Relaxed structures from a DFT study of the etch step (*N)2(*NH)GeF + H2O(g) → (*N)2GeF(OH)···*NH2 (H2O adding across the Ge-N back bond (to *NH); Ge in place of the reacting Si atom) on β-Si3N4(0001) with 6.0 NH2 and 6.0 NH per nm²

They can include metastable forms, forms that only their symmetry keeps from distorting, and reference structures, such as a clean host or a free molecule. Many lattices were held, and may come from another functional. Learned potentials proposed many of the starting structures, and made any amorphous part.

A slab (1 F, 1 Ge, 45 H, 68 N, 1 O and 44 Si atoms), relaxed in r2SCAN+rVV10 with the first 60 atoms held:
160
Lattice="13.1581 0 0 -6.5791 11.3953 0 0 0 25" pbc="T T F"
H 10.907 0.976 6
H 6.859 1.361 6
H 1.971 1.461 6
H 4.328 4.775 6
H 0.28 5.159 6
H 8.55 5.26 6
H -2.251 8.573 6
H 6.859 8.958 6
H 1.971 9.058 6
H 4.546 1.866 6.36
H -0.657 2.727 6.36
H 9.269 3.005 6.359
H -2.033 5.664 6.36
H 5.922 6.525 6.36
H 2.689 6.803 6.359
H 4.546 9.463 6.36
H -0.657 10.323 6.36
H -3.89 10.602 6.359
N 8.772 0 7.197
Si 10.487 0.212 7.197
Si 7.731 1.379 7.197
Si 1.52 2.207 7.197
N -0.203 2.392 7.197
N 4.609 2.426 7.197
N 8.752 2.779 7.197
N 2.193 3.798 7.197
Si 3.908 4.011 7.197
Si 1.152 5.177 7.197
Si 8.099 6.006 7.197
N -1.97 6.225 7.197
N 6.376 6.191 7.197
N 2.173 6.577 7.197
N -4.386 7.597 7.197
Si -2.672 7.809 7.197
Si 7.731 8.975 7.197
Si 1.52 9.804 7.197
N -0.203 9.989 7.197
N 4.609 10.023 7.197
N -4.406 10.375 7.197
N 4.386 0 8.649
N 10.985 1.02 8.649
N 1.97 1.372 8.649
N 6.783 1.406 8.649
Si 5.059 1.591 8.649
Si -1.152 2.42 8.649
Si 9.251 3.586 8.649
N -2.193 3.799 8.649
N 4.406 4.818 8.649
N 0.203 5.205 8.649
N 8.549 5.171 8.649
Si -1.52 5.389 8.649
Si 5.427 6.218 8.649
Si 2.672 7.384 8.649
N 4.386 7.597 8.649
N -2.173 8.617 8.649
N 1.97 8.969 8.649
N 6.782 9.003 8.649
Si 5.059 9.188 8.649
Si -1.152 10.017 8.649
Si -3.908 11.183 8.649
Si 10.499 0.192 10.101
Si 7.746 1.374 10.092
Si 1.509 2.191 10.139
N -0.223 2.405 10.097
N 4.624 2.422 10.088
N 8.755 2.786 10.088
N 2.191 3.785 10.145
Si 3.91 4.002 10.103
Si 1.159 5.176 10.104
Si 8.078 6.013 10.096
N -1.945 6.227 10.089
N 6.356 6.192 10.092
N 2.171 6.587 10.093
N -4.383 7.595 10.127
Si -2.664 7.807 10.103
Si 7.743 8.986 10.1
Si 1.505 9.798 10.103
N -0.217 9.988 10.094
N 4.627 10.01 10.095
N -4.384 10.377 10.093
N 2.205 11.385 10.125
N 6.816 1.389 11.54
Si 5.101 1.605 11.544
Si -1.235 2.445 11.485
Si 9.211 3.618 11.538
N 4.372 4.831 11.546
Si -1.503 5.405 11.547
Si 5.087 9.175 11.549
N 4.397 0.019 11.643
N 10.998 0.997 11.57
N 1.913 1.327 11.586
N 10.923 3.832 11.595
N 0.219 5.173 11.57
N 8.506 5.183 11.552
Si 5.406 6.209 11.551
Si 2.667 7.392 11.554
N 4.382 7.601 11.64
N -2.172 8.61 11.556
N 1.947 8.963 11.557
N 6.802 9.002 11.552
Si -1.164 10.017 11.557
Si -3.9 11.182 11.564
N 4.723 2.545 12.905
N 8.746 2.723 12.919
N 6.408 6.222 12.934
N -2.026 6.258 12.927
N 2.185 6.501 12.936
N -0.16 10.006 12.941
N 4.581 10.039 12.929
N -4.415 10.315 12.935
Si 10.467 0.19 13.03
Si 7.722 1.355 13.011
N -0.314 2.548 12.969
Si 3.921 4.034 13.027
Si 1.179 5.131 13.031
Si 8.099 6.014 13.015
Si -2.689 7.838 13.023
Si 7.723 8.961 13.025
Si 1.532 9.795 13.02
N 8.768 7.591 13.184
N 2.188 11.388 13.166
Ge 1.587 2.014 13.303
N 2.215 3.765 13.278
H -0.425 3.477 13.412
H 4.385 1.907 13.627
H -0.845 1.979 13.643
H -2.45 5.623 13.603
H 2.945 6.467 13.619
H 6.061 6.894 13.62
H 4.196 9.402 13.628
H -0.516 10.666 13.633
H 9.434 2.822 13.658
H -3.766 10.428 13.709
F 3.035 1.207 14.207
N 6.767 1.291 14.442
N 4.34 4.954 14.431
N 0.116 5.06 14.389
N 8.651 5.163 14.423
N -2.234 8.703 14.441
N 6.723 8.88 14.434
N 2.107 8.969 14.42
N 10.983 0.976 14.477
H -0.56 5.799 14.522
H 8.234 4.257 14.595
H 5.318 5.153 14.592
H 1.798 8.02 14.579
H -1.253 8.892 14.591
H 6.11 9.667 14.598
O 0.729 1.262 14.749
H 6.125 2.038 14.659
H 11.89 0.777 14.893
H 1.416 0.781 15.223
H 10.292 1.199 15.177
H 7.213 0.913 15.266
H 3.878 4.637 15.273
H 0.518 4.727 15.254
H 8.625 5.729 15.263
H -2.696 8.412 15.291
H 7.237 8.648 15.275
H 2.123 9.511 15.273
